Relaxed structures: amorphous Co40Fe38Mo12Nb10

A learned potential made each cell by melting and quenching, and DFT then relaxed it at 0 K.

A cell of the glass, with its volume free (Co40Fe38Mo12Nb10), relaxed in r2SCAN:
100
Lattice="10.8215 0 0 0 10.8215 0 0 0 10.8215" pbc="T T T"
Co 0.205 9.985 0.087
Co 2.499 2.413 0.199
Fe 6.634 1.474 0.254
Fe 9.979 1.481 0.29
Fe 8.577 5.678 0.291
Fe 9.543 8.006 0.337
Nb 6.889 8.069 0.35
Fe 4.794 6.089 0.846
Fe 4.892 3.063 0.882
Fe 0.216 5.941 0.918
Mo 4.432 0.292 1.131
Co 6.918 3.878 1.448
Co 2.894 4.65 1.407
Fe 2.685 7.009 1.385
Co 2.542 9.375 1.55
Co 1.368 0.653 1.592
Co 6.815 10.451 1.705
Fe 1.049 3.265 1.83
Co 8.225 1.619 1.935
Fe 9.519 10.15 2.009
Nb 9.495 4.023 2.11
Co 4.951 8.471 2.163
Nb 0.532 8.201 2.311
Co 3.341 2.285 2.413
Co 9.01 6.845 2.382
Fe 6.396 6.538 2.617
Fe 10.349 1.516 2.896
Fe 5.978 1.805 2.957
Fe 1.008 5.75 3.114
Fe 7.462 8.751 3.079
Co 3.293 0.161 3.247
Mo 4.91 4.24 3.15
Co 7.454 4.693 3.581
Mo 3.595 6.316 3.651
Fe 2.454 3.848 3.865
Co 5.604 10.297 3.854
Fe 1.649 1.567 4.071
Nb 3.149 8.797 4.102
Fe 0.564 10.195 4.083
Fe 8.826 0.043 4.23
Co 0.194 3.493 4.225
Fe 9.622 8.396 4.234
Fe 9.724 5.54 4.381
Nb 8.454 2.66 4.61
Co 7.78 6.942 4.631
Co 5.558 8.04 4.596
Fe 5.727 5.761 5.043
Fe 0.96 7.748 5.058
Co 6.653 0.958 5.279
Nb 4.013 1.473 5.307
Fe 5.901 3.284 5.32
Co 10.535 1.386 5.447
Co 3.82 4.439 5.663
Mo 1.351 5.467 5.685
Mo 7.576 9.344 5.705
Fe 7.808 4.914 5.954
Fe 1.715 2.978 6.281
Co 9.951 4.007 6.256
Fe 2.161 9.594 6.341
Nb 3.843 7.207 6.473
Mo 10.25 9.576 6.489
Fe 5.011 9.726 6.555
Co 8.599 0.747 6.751
Nb 9.51 6.955 6.782
Fe 6.726 7.311 6.78
Co 7.364 2.834 7.09
Co 0.993 0.887 7.211
Co 4.324 2.89 7.448
Co 5.922 0.933 7.497
Fe 3.267 0.491 7.678
Co 2.897 5.018 7.724
Nb 5.676 5.139 7.663
Mo 1.33 7.243 7.747
Co 0.503 4.739 8.025
Nb 10.091 2.468 8.219
Mo 7.67 9.458 8.198
Co 3.48 8.982 8.429
Mo 8.532 4.61 8.546
Co 1.182 9.788 8.531
Fe 2.088 2.897 8.608
Co 9.893 0.055 8.828
Fe 5.625 7.881 8.789
Fe 9.93 8.569 8.936
Fe 7.822 1.203 9.044
Co 7.895 6.948 9.032
Co 6.322 3.079 9.249
Fe 3.644 6.691 9.365
Fe 10.319 6.272 9.453
Mo 4.395 1.517 9.588
Co 1.057 1.147 9.703
Mo 4.093 4.18 9.751
Co 5.867 10.208 9.823
Fe 1.809 5.208 10.07
Fe 2.732 10.407 10.222
Co 6.454 5.231 10.268
Mo 1.448 7.955 10.271
Co 10.652 3.892 10.371
Co 8.403 3.202 10.59
Co 8.419 10.282 10.729
Co 4.238 8.578 10.759

A cell of the glass, with its volume free (Co40Fe38Mo12Nb10), relaxed in r2SCAN:
100
Lattice="10.7999 0 0 0 10.7999 0 0 0 10.7999" pbc="T T T"
Fe 10.758 7.728 0.042
Co 0.88 5.522 0.265
Nb 3.201 2.238 0.407
Co 4.044 8.884 0.396
Nb 9.564 1.536 0.74
Fe 8.616 6.242 0.706
Co 7.676 10.518 0.661
Co 3.8 4.869 0.754
Mo 5.268 0.418 0.999
Co 5.383 3.027 1.207
Co 6.461 5.183 1.241
Fe 2.563 10.567 1.167
Fe 0.088 9.988 1.371
Nb 6.496 8.455 1.532
Co 9.023 8.532 1.515
Fe 1.838 8.174 1.725
Co 1.101 1.474 1.848
Fe 8.564 4.069 1.898
Co 4.45 6.959 1.999
Co 7.36 1.805 2.124
Nb 0.427 3.88 2.076
Fe 2.317 5.86 2.342
Nb 10.434 6.624 2.622
Co 2.795 3.373 2.751
Fe 8.828 10.677 2.769
Nb 3.905 9.346 2.982
Co 3.219 1.187 3.18
Fe 6.379 10.545 3.178
Fe 5.298 2.118 3.294
Co 9.498 2.283 3.335
Nb 4.746 4.676 3.258
Mo 7.705 6.329 3.286
Mo 1.476 10.384 3.648
Co 10.354 9.016 3.662
Co 7.22 3.859 3.784
Co 8.117 8.636 3.849
Co 1.571 7.76 4.133
Co 1.082 2.332 4.231
Mo 9.923 4.532 4.33
Fe 3.648 6.905 4.313
Fe 5.698 8.37 4.357
Mo 7.472 1.481 4.612
Mo 1.597 4.972 4.691
Co 5.961 5.849 4.918
Mo 10.192 0.563 4.968
Mo 4.782 0.353 5.08
Co 3.331 2.731 5.276
Fe 10.055 7.091 5.283
Co 7.292 10.13 5.453
Fe 5.762 3.177 5.608
Co 8.209 5.456 5.712
Fe 3.266 9.182 5.776
Fe 2.005 0.782 5.872
Fe 3.942 5.033 5.918
Fe 7.265 7.678 5.924
Co 0.839 9.244 5.91
Co 9.324 9.181 6.004
Fe 8.339 3.143 6.101
Co 4.696 7.255 6.442
Fe 0.068 2.807 6.469
Fe 1.988 7.053 6.502
Co 10.745 5.607 6.919
Fe 5.577 9.397 6.868
Co 8.663 0.992 6.996
Fe 6.317 0.936 7.227
Co 2.11 4.461 7.173
Nb 6.292 5.218 7.361
Fe 3.996 0.363 7.538
Fe 10.669 0.188 7.607
Fe 8.608 6.893 7.603
Fe 4.333 3.204 7.67
Fe 7.969 9.586 7.847
Co 1.928 9.953 7.878
Fe 8.972 4.283 8.02
Mo 10.664 8.325 8.136
Nb 1.968 1.975 8.239
Co 6.999 2.913 8.167
Co 6.329 7.589 8.237
Fe 3.878 5.868 8.296
Nb 3.743 8.446 8.625
Co 0.447 4.191 8.733
Co 1.496 6.517 8.817
Co 9.816 2.094 8.897
Co 7.785 0.666 9.326
Co 5.19 1.65 9.39
Fe 9.935 6.092 9.36
Fe 5.871 9.925 9.473
Fe 2.659 4.357 9.58
Fe 7.485 5.436 9.561
Co 3.412 0.006 9.765
Fe 5.268 4.164 9.801
Mo 8.114 8.109 9.938
Fe 9.759 10.009 9.902
Fe 1.004 0.526 10.14
Co 1.658 9.053 10.112
Mo 5.49 6.833 10.396
Fe 0.831 2.902 10.538
Mo 7.383 2.89 10.59
Co 9.586 4.097 10.582
Co 2.834 6.846 10.701

A cell of the glass, with its volume free (Co40Fe38Mo12Nb10), relaxed in r2SCAN:
100
Lattice="10.7961 0 0 0 10.7961 0 0 0 10.7961" pbc="T T T"
Co 7.898 6.597 0.071
Fe 9.821 0.382 0.336
Fe 1.007 7.653 0.424
Co 7.28 10.434 0.428
Fe 4.764 3.207 0.559
Fe 6.285 8.224 0.681
Mo 9.071 8.738 0.718
Nb 5.753 5.679 0.765
Mo 2.004 3.166 1.006
Mo 3.36 0.885 1.071
Nb 3.456 7.744 1.054
Mo 1.04 10.023 1.439
Co 4.863 9.903 1.501
Mo 10.008 6.478 1.648
Nb 8.495 2.319 1.8
Fe 6.046 1.262 1.902
Co 10.506 4.114 1.949
Co 8.067 4.899 1.893
Fe 1.671 5.703 2.042
Co 3.917 5.154 2.321
Fe 0.202 1.713 2.398
Co 7.569 7.202 2.415
Co 6.233 3.528 2.464
Co 9.148 0.021 2.567
Co 5.202 7.682 2.923
Mo 4.081 2.679 3
Fe 1.017 7.989 2.982
Nb 6.884 9.705 2.995
Fe 9.408 8.503 3.241
Fe 2.963 9.469 3.236
Co 2.25 1.007 3.27
Co 1.77 3.598 3.473
Fe 6.254 5.615 3.535
Fe 4.646 0.307 3.824
Co 3.098 7.037 3.822
Fe 0.385 10.276 3.93
Fe 7.953 3.801 4.105
Fe 8.915 6.076 4.095
Co 10.283 3.658 4.19
Fe 6.861 1.503 4.292
Mo 0.809 5.921 4.512
Co 9.24 1.554 4.574
Co 3.404 4.825 4.71
Fe 7.289 7.856 4.846
Co 0.811 1.788 4.929
Co 8.643 10.166 4.861
Co 4.567 8.956 4.951
Co 3.167 2.355 5.173
Fe 5.459 3.778 5.21
Fe 4.98 6.663 5.245
Co 10 8.177 5.386
Fe 2.596 0.023 5.501
Nb 1.721 8.472 5.695
Co 6.392 10.102 5.722
Co 7.181 5.588 5.803
Mo 1.423 4.099 6.204
Fe 9.482 4.808 6.166
Fe 10.678 10.745 6.177
Mo 5.027 1.193 6.344
Fe 7.536 3.22 6.371
Co 2.962 6.457 6.487
Co 10.124 2.589 6.655
Fe 8.032 0.912 6.868
Fe 0.491 6.516 6.954
Fe 8.755 6.984 7.022
Co 8.266 9.301 6.993
Fe 6.283 7.691 7.109
Co 3.817 3.387 7.244
Co 5.093 5.353 7.186
Mo 1.894 1.668 7.294
Nb 4.179 9.161 7.461
Fe 10.5 8.837 7.67
Fe 1.768 10.11 7.936
Nb 6.076 2.514 8.361
Fe 10.355 4.945 8.376
Co 2.615 5.072 8.406
Co 6.475 10.521 8.366
Nb 10.308 0.886 8.556
Fe 8.792 3.146 8.562
Nb 7.356 5.451 8.619
Fe 3.836 0.619 8.699
Nb 1.954 7.522 8.823
Fe 1.16 3.316 8.996
Mo 4.642 7.043 9.192
Co 7.157 8.2 9.207
Co 8.734 9.889 9.198
Co 4.953 4.529 9.36
Mo 9.87 7.167 9.468
Co 3.349 2.697 9.571
Co 7.983 1.359 9.811
Co 0.304 9.51 9.854
Co 5.026 9.513 9.934
Fe 1.484 1.001 10.176
Co 2.724 9.579 10.167
Fe 5.537 1.051 10.386
Fe 0.703 5.229 10.525
Co 9.169 4.69 10.59
Fe 10.327 2.708 10.653
Co 7.078 3.479 10.671
Fe 3.113 5.252 10.709

A cell of the glass, with its volume free (Co40Fe38Mo12Nb10), relaxed in r2SCAN:
100
Lattice="10.7948 0 0 0 10.7948 0 0 0 10.7948" pbc="T T T"
Nb 2.406 3.583 0.003
Co 4.016 8.248 0.135
Fe 4.817 4.374 0.218
Fe 8.561 9.726 0.206
Fe 7.768 7.501 0.319
Fe 7.063 5.11 0.379
Co 6.135 9.082 0.406
Mo 9.569 5.746 0.611
Co 4.51 10.478 0.974
Fe 7.157 2.726 1.11
Fe 0.302 9.957 1.158
Fe 4.827 2.087 1.372
Nb 3.199 6.176 1.472
Co 5.708 6.84 1.617
Co 7.015 0.46 1.666
Fe 2.569 0.784 1.743
Co 9.116 3.747 1.798
Fe 0.837 7.175 1.804
Fe 0.832 4.576 1.898
Co 2.411 9.042 1.898
Nb 0.328 1.974 1.957
Fe 9.421 8.118 2.081
Fe 3.352 3.702 2.475
Co 7.012 8.94 2.545
Mo 5.93 4.582 2.645
Co 7.898 6.275 2.56
Fe 9.2 10.515 2.591
Fe 4.497 8.397 2.857
Fe 5.028 0.057 3.116
Fe 8.632 1.914 3.306
Fe 6.04 2.209 3.387
Fe 10.089 5.81 3.372
Fe 0.411 9.115 3.533
Co 2.232 7.496 3.801
Mo 2.462 1.963 4.034
Fe 10.62 3.457 3.997
Fe 4.223 5.964 3.959
Co 8.257 4.118 4.135
Co 6.258 7.106 4.087
Co 7.244 0.165 4.214
Mo 2.895 10.164 4.181
Nb 1.918 4.843 4.421
Mo 0.144 0.627 4.548
Co 4.504 3.558 4.629
Nb 8.577 8.612 4.571
Co 8.314 6.222 5.008
Fe 5.809 9.35 4.99
Fe 0.094 7.312 5.148
Co 4.744 1.112 5.289
Co 6.203 5.012 5.324
Co 4.074 7.866 5.409
Fe 7.113 2.377 5.458
Co 9.43 2.658 5.859
Co 8.707 0.505 5.95
Co 1.877 8.927 5.986
Co 0.884 2.851 6.086
Fe 10.458 5.131 6.116
Co 2.097 6.628 6.152
Co 2.103 0.714 6.272
Fe 3.127 3.001 6.399
Mo 4.041 5.41 6.69
Nb 10.388 9.543 6.741
Fe 4.042 9.925 6.653
Mo 6.356 7.218 6.757
Co 7.739 9.2 6.753
Fe 5.539 3.162 6.932
Co 9.176 7.045 6.933
Nb 7.961 4.576 7.088
Mo 6.352 0.297 7.209
Co 10.548 1.098 7.621
Fe 4.145 1.261 7.738
Fe 8.098 2.022 7.893
Mo 1.663 4.849 7.948
Fe 10.234 3.342 8.07
Mo 0.811 7.46 8.093
Nb 3.718 7.843 8.115
Co 2.146 10.314 8.24
Fe 1.782 2.186 8.321
Fe 5.694 5.181 8.541
Co 8.487 10.626 8.591
Co 3.833 3.616 8.672
Co 10.036 5.639 8.771
Fe 8.888 8.288 8.819
Co 6.572 8.827 8.889
Co 7.751 6.269 9.022
Co 4.573 10.045 9.202
Mo 0 9.986 9.446
Nb 6.213 2.806 9.453
Co 3.382 5.861 9.567
Fe 8.508 3.936 9.744
Fe 6.499 0.412 10.095
Mo 3.685 1.447 10.069
Co 5.589 6.847 10.064
Co 1.03 1.265 10.351
Fe 10.773 3.605 10.412
Co 1.093 5.783 10.38
Co 1.831 7.943 10.355
Nb 9.159 1.436 10.589
Co 10.315 7.82 10.561
Fe 2.451 10.106 10.55
